Relaxed structures from a DFT study of these cases:
- the reaction Sc* + F* + CH4(g) → Sc(CH3)* + HF(g) at a top Sc atom (originally bonded to 5 F) on ScF3(100) at its fivefold site
- the reaction Sc(CH3)* + 2 F* → Sc vacancy + ScF2(CH3)(g) at a top Sc atom (originally bonded to 5 F) on ScF3(100) at its fivefold site
- the reaction Sc* + 3 F* → Sc vacancy + ScF3(g) at a top Sc atom (originally bonded to 5 F) on ScF3(100) at its fivefold site
- the reaction Sc* + 3 F* + CH4(g) → Sc vacancy + ScF2(CH3)(g) + HF(g) at a top Sc atom (originally bonded to 5 F) on ScF3(100) at its fivefold site
- the etch reaction ScF3(s) + CH4(g) → ScF2(CH3)(g) + HF(g) of bulk ScF3 (Pm-3m)
- the reaction Sc* + F* + Al(CH3)3(g) → Sc(CH3)* + AlF(CH3)2(g) at a top Sc atom (originally bonded to 5 F) on ScF3(100) at its fivefold site
- the reaction Sc* + 3 F* + Al(CH3)3(g) → Sc vacancy + ScF2(CH3)(g) + AlF(CH3)2(g) at a top Sc atom (originally bonded to 5 F) on ScF3(100) at its fivefold site
- a top Sc atom (originally bonded to 5 F) carrying 1 CH3 (the surface has 1 F fewer) on ScF3(100) at its fivefold site

They can include metastable forms and reference structures, such as a clean host or a free molecule. Learned potentials proposed many of the starting structures, and made any amorphous part.

A slab (1 C, 89 F, 3 H and 30 Sc atoms), relaxed in r2SCAN+rVV10 with the first 35 atoms held:
123
Lattice="12.7155 0 0 0 12.7155 0 0 0 32.5" pbc="T T F"
F 8.837 1.39 6.002
F 1.21 3.934 6.002
F 6.298 6.477 6
F 11.379 9.02 6.001
F 3.749 11.561 6.002
Sc 8.912 1.263 7.825
Sc 1.282 3.806 7.824
Sc 6.368 6.349 7.822
Sc 11.455 8.892 7.823
Sc 3.825 11.435 7.824
F 10.866 0.598 7.906
F 0.639 1.844 7.917
F 3.237 3.141 7.907
F 5.725 4.387 7.915
F 8.323 5.684 7.906
F 10.812 6.931 7.918
F 0.694 8.227 7.903
F 3.183 9.474 7.919
F 5.78 10.771 7.904
F 8.268 12.017 7.918
F 4.487 0.663 8.087
F 6.963 1.904 8.101
F 9.573 3.205 8.089
F 12.049 4.447 8.099
F 1.943 5.748 8.091
F 4.419 6.989 8.096
F 7.029 8.292 8.088
F 9.506 9.533 8.1
F 12.117 10.835 8.087
F 1.877 12.076 8.102
Sc 0.005 0.001 8.293
Sc 5.091 2.544 8.293
Sc 10.177 5.087 8.293
Sc 2.548 7.63 8.292
Sc 7.634 10.173 8.293
F 8.962 1.168 10.02
F 1.332 3.71 9.976
F 6.422 6.218 9.979
F 11.517 8.799 9.983
F 3.902 11.308 9.968
F 12.642 0.109 10.208
F 5.002 2.704 10.204
F 10.069 5.298 10.186
F 2.492 7.746 10.212
F 7.571 10.312 10.209
Sc 1.28 3.806 11.929
Sc 6.361 6.349 11.931
F 6.935 8.273 11.937
Sc 11.446 8.895 11.937
Sc 3.817 11.438 11.921
F 1.885 12.001 11.931
F 4.383 0.658 11.978
Sc 8.906 1.26 12.043
F 6.952 1.843 12.012
F 9.5 3.23 11.952
F 12.049 4.393 11.968
F 1.843 5.744 12.021
F 9.515 9.461 12.021
F 4.431 6.922 12.06
F 10.883 6.962 12.147
F 12.025 10.812 12.087
F 10.851 0.677 12.211
F 0.71 1.893 12.189
F 3.186 3.255 12.195
F 5.789 4.437 12.221
Sc 10.173 5.079 12.166
F 8.29 5.775 12.217
F 0.651 8.322 12.199
F 3.245 9.511 12.206
F 5.731 10.855 12.213
Sc 5.09 2.533 12.264
Sc 2.543 7.625 12.277
Sc 7.625 10.157 12.276
F 8.326 12.037 12.265
Sc 0.015 12.707 12.274
F 8.888 1.528 13.997
F 1.114 3.955 14.012
F 6.397 6.499 14.014
F 11.35 8.857 14.028
F 3.703 11.589 13.984
F 5.016 2.453 14.208
F 10.298 5.11 14.189
F 2.553 7.503 14.235
F 7.616 9.865 14.209
F 0.225 12.587 14.211
F 10.837 0.605 15.864
Sc 1.273 3.81 15.922
Sc 6.354 6.362 15.925
Sc 11.419 8.885 15.945
Sc 3.779 11.451 15.902
F 8.257 12.008 15.865
F 6.984 1.888 16.097
F 3.123 3.203 16.098
F 5.785 4.486 16.097
Sc 10.185 5.057 16.116
F 3.15 9.561 16.096
F 5.631 10.758 16.109
Sc 8.902 1.193 16.169
F 0.63 1.967 16.166
F 9.571 3.24 16.246
F 4.493 6.944 16.227
F 0.555 8.2 16.171
F 12.066 10.709 16.229
F 4.416 0.57 16.288
Sc 5.11 2.518 16.346
F 1.861 5.663 16.302
F 8.292 5.732 16.293
F 9.557 9.427 16.268
Sc 7.604 10.173 16.341
F 1.942 12.04 16.33
Sc 12.682 12.708 16.344
F 12.087 4.469 16.409
F 10.809 6.968 16.404
Sc 2.534 7.622 16.373
F 6.986 8.168 16.372
F 12.585 0.074 18.169
F 5.018 2.712 18.166
F 2.529 7.711 18.2
F 7.595 10.315 18.166
C 9.021 1.161 18.337
H 8.701 0.19 18.735
H 10.039 1.336 18.706
H 8.366 1.919 18.785

A slab (1 C, 89 F, 3 H and 30 Sc atoms), relaxed in r2SCAN+rVV10 with the first 35 atoms held:
123
Lattice="12.7155 0 0 0 12.7155 0 0 0 32.5" pbc="T T F"
F 8.837 1.39 6.002
F 1.21 3.934 6.002
F 6.298 6.477 6
F 11.379 9.02 6.001
F 3.749 11.561 6.002
Sc 8.912 1.263 7.825
Sc 1.282 3.806 7.824
Sc 6.368 6.349 7.822
Sc 11.455 8.892 7.823
Sc 3.825 11.435 7.824
F 10.866 0.598 7.906
F 0.639 1.844 7.917
F 3.237 3.141 7.907
F 5.725 4.387 7.915
F 8.323 5.684 7.906
F 10.812 6.931 7.918
F 0.694 8.227 7.903
F 3.183 9.474 7.919
F 5.78 10.771 7.904
F 8.268 12.017 7.918
F 4.487 0.663 8.087
F 6.963 1.904 8.101
F 9.573 3.205 8.089
F 12.049 4.447 8.099
F 1.943 5.748 8.091
F 4.419 6.989 8.096
F 7.029 8.292 8.088
F 9.506 9.533 8.1
F 12.117 10.835 8.087
F 1.877 12.076 8.102
Sc 0.005 0.001 8.293
Sc 5.091 2.544 8.293
Sc 10.177 5.087 8.293
Sc 2.548 7.63 8.292
Sc 7.634 10.173 8.293
F 8.981 1.204 9.971
F 1.315 3.694 9.976
F 6.414 6.172 9.968
F 11.503 8.759 9.974
F 3.917 11.316 9.983
F 12.666 0.165 10.203
F 5.03 2.701 10.205
F 10.122 5.234 10.218
F 2.471 7.777 10.208
F 7.53 10.301 10.205
F 6.967 8.285 11.768
Sc 8.909 1.258 11.946
Sc 1.276 3.807 11.929
Sc 6.375 6.374 11.914
Sc 11.455 8.894 11.923
F 12.082 10.81 11.931
Sc 3.831 11.446 11.934
F 4.447 0.65 11.996
F 6.978 1.891 12.016
F 9.525 3.198 12.009
F 12.074 4.431 12.042
F 1.889 5.735 11.995
F 4.445 6.968 11.995
F 9.531 9.519 12.037
F 8.301 12.046 12.013
F 1.913 12.059 11.968
F 3.183 3.205 12.147
F 10.83 0.642 12.189
F 0.668 1.899 12.236
F 5.76 4.465 12.246
F 8.277 5.763 12.224
F 10.842 6.994 12.245
F 0.644 8.283 12.219
F 3.217 9.536 12.211
Sc 5.096 2.555 12.257
Sc 10.175 5.078 12.29
Sc 2.555 7.624 12.265
Sc 7.631 10.159 12.254
F 5.737 10.841 12.295
Sc 0.011 12.701 12.254
F 8.851 1.354 13.962
F 1.262 3.945 14.001
F 6.327 6.601 13.997
F 11.404 9.118 13.988
F 3.709 11.602 14.01
F 7.48 9.337 14.094
F 5.005 2.453 14.212
F 2.644 7.496 14.22
F 0.092 12.472 14.2
F 10.223 4.966 14.261
F 8.05 11.662 14.63
Sc 8.676 0.657 15.824
H 8.669 3.29 15.828
F 10.623 0.099 15.894
Sc 1.265 3.762 15.91
Sc 6.373 6.398 15.907
Sc 11.447 8.888 15.888
Sc 7.618 10.184 15.924
Sc 3.746 11.44 15.918
F 6.827 1.44 16.025
F 0.53 1.903 15.963
H 10.407 2.704 16.005
F 5.812 4.476 16.022
F 0.588 8.187 16.022
F 10.812 7.04 16.112
F 3.197 9.542 16.126
F 5.668 10.782 16.101
F 3.107 3.102 16.243
F 8.244 5.792 16.161
F 9.533 9.515 16.165
Sc 5.104 2.494 16.331
F 12.155 4.442 16.323
F 1.936 5.61 16.262
F 4.513 6.949 16.311
F 1.882 11.989 16.308
Sc 12.62 12.649 16.317
F 4.308 0.559 16.378
C 9.403 2.752 16.431
Sc 10.184 5.082 16.412
Sc 2.537 7.58 16.352
F 6.97 8.274 16.472
F 12.142 10.633 16.467
F 8.15 11.77 17.071
H 9.353 2.927 17.505
F 12.492 0.307 18.106
F 5.298 2.704 18.139
F 10.153 5.298 18.231
F 2.428 7.726 18.175

A slab (1 C, 89 F, 3 H and 30 Sc atoms), relaxed in r2SCAN+rVV10 with the first 35 atoms held:
123
Lattice="12.7155 0 0 0 12.7155 0 0 0 32.5" pbc="T T F"
F 8.837 1.39 6.002
F 1.21 3.934 6.002
F 6.298 6.477 6
F 11.379 9.02 6.001
F 3.749 11.561 6.002
Sc 8.912 1.263 7.825
Sc 1.282 3.806 7.824
Sc 6.368 6.349 7.822
Sc 11.455 8.892 7.823
Sc 3.825 11.435 7.824
F 10.866 0.598 7.906
F 0.639 1.844 7.917
F 3.237 3.141 7.907
F 5.725 4.387 7.915
F 8.323 5.684 7.906
F 10.812 6.931 7.918
F 0.694 8.227 7.903
F 3.183 9.474 7.919
F 5.78 10.771 7.904
F 8.268 12.017 7.918
F 4.487 0.663 8.087
F 6.963 1.904 8.101
F 9.573 3.205 8.089
F 12.049 4.447 8.099
F 1.943 5.748 8.091
F 4.419 6.989 8.096
F 7.029 8.292 8.088
F 9.506 9.533 8.1
F 12.117 10.835 8.087
F 1.877 12.076 8.102
Sc 0.005 0.001 8.293
Sc 5.091 2.544 8.293
Sc 10.177 5.087 8.293
Sc 2.548 7.63 8.292
Sc 7.634 10.173 8.293
F 8.97 1.148 10.031
F 1.35 3.731 9.984
F 6.439 6.203 9.97
F 11.506 8.809 10.044
F 3.906 11.332 9.969
F 12.57 0.155 10.188
F 5.001 2.679 10.21
F 10.085 5.324 10.184
F 2.477 7.719 10.21
F 7.552 10.336 10.203
F 9.479 3.22 11.895
Sc 1.278 3.81 11.936
Sc 6.36 6.353 11.921
F 6.912 8.282 11.908
Sc 3.818 11.442 11.921
F 1.87 11.998 11.865
F 4.355 0.669 12.025
F 6.949 1.825 12.047
F 12.047 4.372 11.962
F 4.427 6.9 11.988
F 9.495 9.452 12.033
Sc 8.905 1.26 12.051
F 0.729 1.878 12.113
F 1.829 5.736 12.111
Sc 11.442 8.887 12.061
F 12.031 10.845 12.092
F 3.187 3.266 12.226
F 5.801 4.43 12.211
Sc 10.167 5.07 12.162
F 8.289 5.78 12.221
F 10.889 6.935 12.246
F 0.676 8.325 12.218
F 3.263 9.516 12.175
F 5.725 10.896 12.214
Sc 0.012 12.709 12.173
F 10.866 0.695 12.261
Sc 5.089 2.54 12.275
Sc 2.553 7.628 12.275
Sc 7.622 10.157 12.263
F 8.341 12.039 12.272
F 8.935 1.533 14.021
F 1.047 3.79 14.039
F 6.355 6.504 14.003
F 3.582 11.588 13.997
F 11.389 8.983 14.064
F 0.375 0.008 14.161
F 5.05 2.467 14.226
F 10.228 4.851 14.163
F 2.727 7.525 14.216
F 7.502 9.87 14.178
F 8.252 12.049 15.777
F 10.925 0.704 15.89
Sc 1.239 3.814 15.948
Sc 6.333 6.39 15.921
F 0.64 8.244 15.912
Sc 3.787 11.463 15.907
F 5.62 10.804 16.027
Sc 0.022 0.01 16.063
F 3.08 3.172 16.092
F 5.741 4.507 16.123
Sc 10.148 5.038 16.082
F 10.784 6.894 16.095
F 9.516 9.51 16.106
Sc 8.879 1.204 16.184
F 6.984 1.914 16.211
F 1.843 5.651 16.206
Sc 11.437 8.888 16.191
F 3.133 9.615 16.183
F 12.113 10.889 16.204
F 4.392 0.594 16.273
F 8.252 5.699 16.268
F 4.489 6.971 16.261
Sc 2.505 7.644 16.341
Sc 7.628 10.189 16.289
F 0.633 1.926 16.435
Sc 5.086 2.548 16.361
F 9.541 3.208 16.379
F 12.055 4.409 16.418
F 6.984 8.184 16.361
F 1.917 12.12 16.461
F 11.531 8.799 18.023
F 7.497 10.414 18.103
F 4.925 2.697 18.18
F 2.464 7.63 18.17
C 9.125 0.863 18.324
H 10.057 0.362 18.615
H 8.312 0.224 18.689
H 9.075 1.802 18.889

A molecule (1 C, 2 F, 3 H and 1 Sc atoms), relaxed in r2SCAN+rVV10:
7
pbc="F F F"
Sc 0.351 1.078 -0.326
F 1.244 2.088 0.935
F 0.437 1.402 -2.141
C -0.415 -0.86 0.3
H -1.244 -1.212 -0.323
H 0.375 -1.618 0.214
H -0.748 -0.878 1.343
